Relaxed structures: amorphous Sb35Ge13S36Se16

A learned potential made each cell by melting and quenching, and DFT then relaxed it at 0 K.

A cell of the glass, with its volume free (Ge13S35Sb34Se16), relaxed in r2SCAN+rVV10:
98
Lattice="14.0987 0 0 0 14.0987 0 0 0 14.0987" pbc="T T T"
S 4.975 4.593 0.042
Sb 12.791 3.426 0.114
Ge 9.792 8.267 0.103
S 8.87 3.253 0.178
Ge 7.837 9.757 0.246
S 11.86 8.968 0.388
Sb 3.997 10.17 0.429
Sb 9.107 0.873 0.53
Se 2.013 2.297 0.757
Sb 3.389 12.971 0.85
S 9.296 6.326 1.101
Se 5.934 1.555 1.331
S 2.086 9.14 1.492
Ge 4.141 3.139 1.551
Sb 0.242 10.7 1.979
Se 0.994 5.852 2.135
S 7.041 10.086 2.317
S 11.459 12.003 2.435
Sb 7.915 12.426 2.534
S 1.662 12.644 2.613
Sb 12.441 0.378 2.667
S 10.088 1.17 2.807
Sb 11.649 4.302 2.751
Sb 7.482 6.845 2.839
Sb 5.247 13.722 2.967
Sb 12.968 6.809 3.298
S 13.517 2.865 3.527
Se 7.55 4.357 3.647
S 3.655 3.453 3.707
S 4.161 6.799 3.983
Sb 9.691 8.102 4.23
Ge 2.291 5.366 4.432
Ge 11.269 12.057 4.645
S 4.119 10.376 4.771
Sb 1.616 10.644 4.898
S 12.567 13.888 5.061
Sb 10.253 3.65 5.24
Se 2.656 0.562 5.378
Sb 8.697 12.429 5.357
Ge 3.745 8.308 5.534
Se 12.388 10.092 5.505
S 6.266 1.755 5.636
Sb 5.784 4.223 5.624
Sb 13.052 3.202 6.022
Sb 8.015 9.698 5.984
Sb 13.299 6.12 6.063
S 1.635 8.524 6.222
Sb 10.38 6.295 6.401
Ge 4.589 0.77 6.739
Sb 1.438 12.892 6.825
S 2.616 4.812 6.982
S 5.499 12.85 7.086
S 4.965 7.747 7.347
Se 10.008 0.695 7.718
Se 7.585 4.174 7.761
S 9.45 9.336 7.927
Sb 11.529 10.626 7.933
Sb 3.661 11.656 8.233
Ge 3.44 6.347 8.276
S 13.546 0.599 8.774
Se 11.765 3.912 8.764
S 12.59 8.616 8.822
Se 4.008 1.715 8.858
Sb 7.775 0.444 9.11
Ge 11.57 1.57 9.263
Ge 6.68 5.435 9.47
S 7.248 7.62 9.594
Se 0.701 11.321 9.572
Se 1.969 7.608 9.706
S 8.476 12.234 9.653
S 4.5 5.211 9.922
Sb 14.041 4.614 10.013
Ge 3.782 13.696 9.967
Sb 13.463 9.488 10.941
Sb 13.941 13.412 10.85
Sb 6.644 11.382 11.009
S 11.525 11.019 11.142
S 8.346 1.546 11.231
S 12.71 6.104 11.306
Sb 4.021 8.003 11.343
S 5.578 13.591 11.363
Ge 10.535 1.873 11.484
Se 7.482 4.8 11.624
S 2.191 14.069 11.559
S 14.06 2.67 11.744
Ge 7.824 7.142 11.687
S 9.858 7.928 11.974
S 3.129 10.177 12.206
Sb 2.379 2.771 12.352
S 1.728 5.365 12.604
Sb 10.527 4.268 12.712
Se 11.289 0.351 13.215
S 7.838 11.698 13.23
Se 6.387 8.12 13.362
Sb 11.447 11.337 13.593
Se 14.013 11.712 13.656
Sb 13.748 6.109 13.795
Sb 3.412 6.526 14.031

A cell of the glass, with its volume free (Ge13S37Sb36Se16), relaxed in r2SCAN+rVV10:
102
Lattice="14.3947 0 0 0 14.3947 0 0 0 14.3947" pbc="T T T"
S 13.386 0.338 0.106
S 11.442 7.035 0.226
Sb 8.818 2.441 0.432
Sb 2.524 13.456 0.351
S 9.165 14.306 0.496
Sb 3.67 7.822 0.943
Sb 0.026 6.818 1.03
S 8.749 9.145 0.982
S 11.948 11.326 1.034
Ge 14.191 10.88 1.081
Sb 5.279 13.537 1.158
S 10.99 2.895 1.518
Ge 2.231 1.568 1.581
Sb 5.721 4.08 1.657
Ge 7.864 7.172 1.653
Se 2.22 6.063 2.25
S 14.248 8.943 2.275
Se 3.085 9.929 2.313
Sb 5.504 10.866 2.308
S 7.577 2.659 2.527
Ge 11.302 7.879 2.458
Sb 13.367 0.117 2.576
Sb 0.991 12.477 2.794
S 12.912 5.904 2.905
S 4.047 1.908 2.976
S 0.492 2.024 2.985
S 9.413 6.368 3.091
Se 6.085 7.529 3.155
S 7.834 13.057 3.353
Sb 10.05 13.858 3.978
S 8.661 9.944 4.106
Sb 10.864 11.025 4.725
S 5.029 11.448 4.733
Sb 0.127 6.036 4.881
Sb 7.999 7.515 5.08
Sb 3.138 2.602 5.168
S 12.209 1.928 5.262
S 5.132 4.042 5.453
Sb 13.731 8.84 5.54
Sb 7.309 11.758 5.455
S 1.274 10.36 5.623
Se 0.434 13.942 5.624
Se 4.014 7.806 5.796
Sb 6.391 0.378 6.142
Sb 8.836 4.358 6.083
Se 10.666 7.926 6.137
S 9.385 0.195 6.292
Se 3.766 0.434 6.413
Ge 10.384 2.213 6.468
S 12.895 5.038 6.497
Sb 3.375 10.098 6.957
Sb 13.864 1.459 7.151
Sb 6.503 3.061 7.221
S 7.271 9.179 7.187
Se 10.405 11.561 7.25
Sb 13.949 12.187 7.324
Ge 12.139 6.781 7.629
S 2.037 5.471 7.908
Ge 3.696 6.971 7.964
S 13.643 8.364 7.999
Sb 9.453 9.332 8.218
S 5.662 6.043 8.534
S 6.396 13.871 8.492
S 12.777 14.137 8.5
Se 10.754 2.373 8.835
Sb 9.295 4.541 8.959
S 2.842 8.756 9.014
Se 1.611 12.025 8.999
Sb 1.714 0.209 9.334
S 3.916 2.903 9.302
Sb 8.657 13.511 9.442
S 11.029 6.243 9.48
Sb 5.754 10.766 9.454
Ge 1.583 5.298 10.094
S 8.112 11.192 10.18
S 0.777 3.244 10.316
Sb 5.358 4.495 10.442
Sb 4.206 0.784 10.701
S 5.843 8.699 10.809
S 14.238 6.421 10.955
Sb 13.146 4.233 11.3
Se 0.366 0.186 11.543
Se 3.409 5.841 11.514
S 7.869 0.168 11.585
Sb 4.298 12.121 11.63
Se 11.123 12.555 11.879
Se 10.915 1.949 12.237
S 13.093 9.714 12.24
Ge 4.379 9.551 12.297
Ge 2.363 0.912 12.694
Ge 9.772 14.281 12.767
Sb 2.048 8.386 12.936
Sb 0.768 10.985 12.958
Sb 9.869 8.405 13.342
Ge 11.409 10.642 13.354
Sb 6.553 12.014 13.41
S 13.729 3.874 13.732
Se 5.077 2.789 13.885
Sb 2.439 3.316 13.919
S 5.791 9.636 14.069
Ge 12.263 2.225 14.198
Se 7.278 5.637 14.384

A cell of the glass, with its volume free (Ge13S35Sb34Se16), relaxed in r2SCAN+rVV10:
98
Lattice="13.9915 0 0 0 13.9915 0 0 0 13.9915" pbc="T T T"
S 2.632 10.92 0.003
S 6.203 2.68 0.491
S 0.212 8.075 0.673
Sb 9.745 0.076 0.821
S 11.755 1.659 0.782
Ge 11.972 12.415 0.926
Se 7.607 8.27 1.046
Ge 3.266 12.838 0.986
Ge 4.616 6.022 1.141
Se 11.117 10.117 1.064
S 2.858 4.627 1.433
Se 11.152 6.334 1.466
Sb 2.386 9.08 1.709
Sb 8.307 2.635 1.87
Se 5.338 13.385 2.229
Se 1.568 13.855 2.276
Sb 3.617 2.569 2.601
Sb 12.602 8.553 2.64
S 7.834 5.003 2.746
Ge 13.595 12.54 2.805
S 4.982 9.947 2.921
Se 13.78 4.492 3.175
Ge 9.971 5.369 3.253
S 4.886 6.602 3.291
S 9.803 13.582 3.329
S 0.306 10.475 3.401
Sb 6.728 8.236 3.473
Sb 8.99 11.278 3.531
S 10.675 3.213 3.56
Sb 1.328 6.551 3.687
Ge 5.308 11.856 4.059
Sb 1.067 2.415 4.165
Sb 7.145 1.473 4.324
Sb 12.876 0.063 4.9
Sb 5.203 3.509 4.895
S 10.761 10.49 5.064
Se 9.98 6.625 5.228
Se 7.232 11.764 5.43
S 3.579 12.239 5.366
Sb 9.528 2.391 5.681
Sb 12.76 4.741 5.931
Sb 13.62 7.49 5.889
Sb 2.974 5.745 6.034
Sb 2.782 9.937 6.032
S 4.903 8.689 6.311
Sb 0.327 12.274 6.342
S 4.244 1.725 6.412
Sb 8.353 4.856 6.562
Sb 1.301 3.521 6.796
Sb 9.818 10.574 7.364
S 1.541 7.257 7.472
S 0.831 0.104 7.915
S 7.582 7.763 7.913
S 11.132 8.639 8.104
S 11.318 12.376 8.207
Ge 5.188 2.537 8.285
Se 7.494 2.467 8.393
S 4.334 4.608 8.498
S 12.19 5.343 8.49
S 2.796 10.403 8.475
Sb 5.761 9.322 8.565
S 11.605 1.824 9.017
Sb 3.597 12.992 9.027
Sb 9.774 4.845 9.1
Ge 0.524 10.644 9.198
Sb 13.414 3.412 9.638
Sb 9.386 7.748 9.632
Se 7.879 12.646 9.874
Sb 5.917 5.648 10.099
Sb 13.868 7.381 10.099
Se 4.358 7.714 10.059
Ge 10.278 12.848 10.142
Se 4.001 1.514 10.155
Sb 1.04 13.154 10.229
S 4.821 11.905 10.943
Ge 11.01 1.075 11.038
S 1.156 5.486 11.084
Se 1.355 9.283 11.283
S 11.898 4.065 11.579
S 7.256 9.206 11.733
S 10.418 11.172 11.688
Ge 8.182 11.215 11.756
Sb 5.541 0.027 11.948
S 4.669 4.545 11.923
S 12.075 7.57 11.881
Se 9.024 1.884 12.101
Se 0.772 2.254 12.716
Se 8.114 5.641 12.699
Sb 13.151 9.552 12.846
Ge 12.743 0.979 12.855
Sb 13.777 4.683 13.027
S 13.335 12.8 13.097
S 3.47 0.315 13.316
Sb 9.877 3.931 13.624
Ge 6.126 4.744 13.607
S 7.325 12.078 13.635
Sb 5.937 9.834 13.797
S 3.694 7.711 13.965

A cell of the glass, with its volume free (Ge13S37Sb36Se16), relaxed in r2SCAN+rVV10:
102
Lattice="14.2926 0 0 0 14.2926 0 0 0 14.2926" pbc="T T T"
Sb 4.789 1.858 0.111
S 13.335 0.147 0.426
Sb 11.978 3.88 0.832
Sb 6.014 12.524 0.996
Se 10.151 13.421 1.025
S 3.176 0.346 1.322
S 9.75 6.668 1.314
Ge 8.511 11.726 1.349
Sb 0.481 3.61 1.598
Sb 12.184 10.666 1.705
Se 3.784 3.63 1.824
Sb 4.704 7.112 1.775
Sb 6.973 0.909 1.851
Se 0.243 9.649 2.168
Sb 1.778 11.795 2.222
S 6.619 8.576 2.409
Ge 14.09 13.652 2.369
S 7.441 4.902 2.819
Sb 11.108 5.517 3.048
Ge 3.593 1.593 3.135
Ge 0.167 1.58 3.35
S 9.12 10.977 3.364
S 5.492 12.106 3.383
S 12.534 12.401 3.474
Se 0.698 5.251 3.61
Sb 9.126 3.433 3.828
Sb 5.251 4.978 3.854
Ge 5.662 9.95 3.877
Se 5.684 1.191 4.109
Se 3.416 9.134 4.096
S 11.898 8.779 4.348
Ge 10.076 12.88 4.312
S 2.028 1.475 4.692
S 12.867 2.26 4.786
S 9.078 7.56 4.89
Sb 14.224 8.533 5.115
Se 0.654 11.021 5.666
Sb 0.132 3.871 5.835
Se 6.689 9.91 6.041
Ge 2.859 10.352 6.132
S 3.747 12.403 6.147
S 5.989 6.439 6.228
Ge 10.685 8.675 6.283
Se 10.835 11.475 6.283
Sb 7.597 14.035 6.328
Se 8.844 4.004 6.357
Ge 8.224 6.288 6.435
Sb 2.633 6.885 6.418
S 12.559 5.318 6.576
Ge 5.903 12.035 6.744
S 5.111 2.869 7.064
Se 0.226 13.875 7.154
S 13.599 8.578 7.623
S 3.34 8.907 7.746
S 10.695 1.623 7.844
Sb 4.955 5.09 8.118
Sb 9.058 12.151 8.063
Ge 13.699 6.447 8.168
S 1.502 5.699 8.3
Sb 6.411 1.314 8.486
S 8.783 6.999 8.511
Sb 13.921 1.62 8.624
Sb 13.695 11.98 8.751
S 5.725 11.922 9.003
Sb 4.14 13.842 8.98
Sb 10.746 3.765 9.095
S 1.948 1.956 9.619
Sb 10.184 14.286 9.621
Se 1.714 11.511 9.923
Sb 7.255 5.781 9.998
S 12.854 6.174 10.195
S 8.52 3.599 10.268
Sb 11.467 8.32 10.329
Sb 1.321 8.99 10.587
Sb 12.897 14.039 10.618
S 4.459 7.411 10.768
Se 10.456 11.236 11.126
S 7.268 9.302 11.214
S 11.602 2.822 11.316
S 4.407 4.089 11.39
Sb 4.865 9.79 11.421
Sb 1.884 4.152 11.503
Sb 1.774 0.352 11.588
Se 4.352 14.166 11.593
Se 13.318 9.583 11.711
S 10.163 7.322 12.174
Ge 8.481 10.854 12.254
Se 7.441 13.024 12.461
Sb 9.819 3.885 12.63
Ge 4.364 6.027 12.583
Sb 9.752 14.221 12.841
S 1.624 2.299 13.133
S 8.469 1.969 13.417
S 2.321 5.924 13.412
Sb 1.933 9.192 13.458
Sb 1.58 12.032 13.649
Sb 13.005 12.237 13.609
S 4.393 9.419 13.802
S 13.083 5.824 14.075
S 5.96 6.043 14.15
Sb 11.494 7.708 14.236
S 8.902 9.971 14.277

A cell of the glass, with its volume free (Ge13S35Sb34Se16), relaxed in r2SCAN+rVV10:
98
Lattice="14.2004 0 0 0 14.2004 0 0 0 14.2004" pbc="T T T"
Sb 11.275 0.181 0.013
Se 5.971 12.422 0.085
Sb 10.899 11.507 0.592
Ge 1.76 5.304 0.724
S 0.058 6.909 0.713
Sb 7.046 10.094 0.8
S 4.675 4.167 1.158
Sb 0.549 2.971 1.377
Ge 3.893 6.374 1.52
S 0.413 10.327 1.681
Ge 11.644 4.633 1.924
S 9.68 5.668 2.245
Se 8.924 11.207 2.262
S 11.044 2.534 2.392
Sb 3.031 13.74 2.52
S 13.087 13.709 2.623
S 5.509 9.927 2.741
Sb 12.65 11.32 2.885
Sb 2.771 2.384 3.222
Sb 8.889 3.501 3.209
Sb 13.452 7.391 3.343
Sb 7.033 13.61 3.442
Se 13.346 4.845 3.601
S 3.189 6.035 3.826
S 9.347 0.173 3.878
Ge 0.762 13.841 3.855
Se 7.016 6.232 4.098
Sb 1.976 8.099 4.352
Se 5.854 1.451 4.51
Sb 7.06 9.615 4.606
Se 0.844 1.719 4.958
Sb 3.367 12.201 5.052
S 0.814 12.094 5.25
S 9.715 4.021 5.523
S 10.075 7.77 5.535
S 10.356 11.419 5.639
Se 6.744 12.125 5.553
S 12.033 0.569 5.756
Ge 8.724 6.004 5.792
Sb 5.268 6.463 6.039
S 5.173 8.944 6.02
S 13.236 9.538 6.123
Sb 9.807 13.765 6.231
Sb 12.408 7.228 6.28
Se 1.638 7.074 6.748
S 4.88 3.407 6.841
Sb 6.875 1.949 6.917
Sb 3.218 0.124 6.985
S 13.042 3.887 6.953
Ge 11.707 10.672 7.257
Ge 12.408 1.817 7.522
Se 7.366 6.261 7.734
S 3.101 10.543 7.805
Sb 5.749 13.753 8.169
Ge 1.962 8.741 8.456
S 12.331 12.376 8.542
Sb 1.727 12.448 8.64
Sb 0.545 3.625 8.716
S 10.769 9.215 8.735
S 14.178 1.221 8.751
Se 10.401 2.056 8.778
Sb 7.509 9.8 8.811
S 10.354 5.683 8.949
Sb 4.961 4.411 9.092
Ge 12.149 7.209 9.117
Se 8.695 12.151 9.232
S 0.223 9.477 9.64
Se 6.966 3.03 9.941
S 2.847 7.329 9.965
Se 3.262 2.644 10.096
Ge 11.152 3.95 10.073
Sb 10.947 11.421 10.412
S 3.226 13.123 10.54
Sb 5.248 0.991 10.596
S 13.303 4.133 10.662
Sb 5.057 10.215 10.866
Sb 0.73 7.632 11.254
Ge 8.112 8.926 11.251
Sb 9.189 1.128 11.576
S 11.281 13.973 11.673
Sb 6.903 12.35 11.761
Se 9.806 7.318 11.884
S 6.127 8.258 11.999
Se 10.172 3.495 12.204
S 8.7 10.792 12.492
S 12.658 9.316 12.631
S 2.12 5.063 12.67
S 0.342 12.334 12.699
Ge 2.602 12.848 12.753
Sb 4.296 3.89 12.899
S 1.916 8.99 13.049
S 1.021 1.667 13.535
Ge 0.229 10.315 13.663
Sb 3.851 10.693 13.715
Sb 12.5 5.602 13.784
Sb 3.346 1.163 13.879
Se 8.712 0.625 14.11
Sb 10.956 8.084 14.054

A cell of the glass, with its volume free (Ge13S37Sb36Se16), relaxed in r2SCAN+rVV10:
102
Lattice="14.2956 0 0 0 14.2956 0 0 0 14.2956" pbc="T T T"
Sb 4.478 5.191 0.087
S 10.181 10.947 0.064
Ge 10.358 8.75 0.219
Sb 5.644 0.03 0.484
S 14.28 0.752 0.514
S 10.695 4.879 0.526
Sb 2.376 1.515 0.681
Sb 1.846 4.319 0.911
S 8.603 7.915 1.319
Se 12.369 8.386 1.445
Sb 9.452 2.989 1.629
Ge 4.403 11.009 1.558
S 7.774 13.546 1.596
S 5.355 2.055 1.825
Se 4.749 7.153 1.822
Ge 2.535 8.011 1.941
S 4.022 13.126 1.977
S 7.726 4.657 2.128
S 2.422 10.235 2.23
Se 11.73 13.217 2.544
Sb 13.267 4.463 2.566
Se 6.217 10.423 3.035
Sb 11.359 6.583 3.109
Sb 10.654 11.052 3.227
Ge 7.043 12.632 3.493
Sb 2.651 1.326 3.588
Sb 2.901 4.215 3.614
S 1.317 7.177 3.604
Sb 7.009 1.908 3.789
Sb 11.293 2.855 3.884
S 0.236 1.456 4.188
Ge 14.263 9.123 4.152
Sb 10.128 0.148 4.564
S 8.8 12.038 4.804
S 5.994 14.136 4.78
S 9.26 8.338 4.924
Sb 0.355 3.79 4.965
S 12.761 7.415 5.08
Sb 7.543 5.677 5.341
S 11.987 10.932 5.336
Se 5.86 3.583 5.367
S 10.371 4.465 5.481
Sb 3.346 10.716 5.49
S 2.187 12.872 5.731
S 5.777 7.418 5.838
Ge 7.243 9.306 6.084
S 1.039 9.526 6.336
Sb 11.116 8.863 6.412
S 8.723 1.339 6.497
Sb 12.124 13.854 6.561
Sb 2.358 7.441 6.711
S 3.146 1.975 6.858
S 12.366 1.94 7.219
Se 4.766 10.601 7.524
Sb 10.146 2.975 7.551
Sb 3.297 13.915 7.632
Se 0.448 6.022 7.815
S 7.805 5.401 7.888
S 4.272 4.762 8.03
S 8.421 8.809 8.228
Sb 7.201 12.626 8.197
Sb 10.231 12.606 8.511
S 11.116 6.49 8.617
Sb 5.674 6.682 8.71
S 1.123 0.087 8.76
Sb 1.735 2.467 8.857
S 2.992 8.254 9.001
S 6.825 2.45 9.077
Ge 8.996 6.759 9.505
Ge 7.573 10.39 9.624
Se 12.461 9.819 9.687
Ge 5.083 3.656 9.83
Ge 1.224 7.108 9.779
Sb 10.191 0.722 10.002
Sb 13.176 12.279 9.968
Sb 12.408 5.048 10.114
Sb 1.71 11.638 10.412
Ge 7.631 1.047 10.633
Se 6.336 13.327 10.568
S 5.822 9.503 10.748
Se 3.539 2.17 10.799
S 5.827 5.425 10.975
Ge 13.996 8.58 11.012
S 9.301 10.651 11.021
S 13.737 1.629 11.313
Se 10.476 3.818 11.33
S 1.822 5.581 11.339
S 1.132 9.921 12.098
Se 2.207 13.357 12.296
Se 10.39 7.584 12.438
Sb 12.854 6.647 12.535
Se 12.645 12.612 12.542
Sb 3.318 7.112 12.591
Ge 0.075 14.268 12.728
Sb 10.238 0.222 12.869
Se 7.907 1.768 12.902
Sb 12.126 2.584 12.986
Sb 8.198 11.604 12.979
Sb 6.484 9.215 13.11
S 4.593 10.723 13.66
Sb 8.455 5.831 14.277
Se 1.341 7.556 14.277
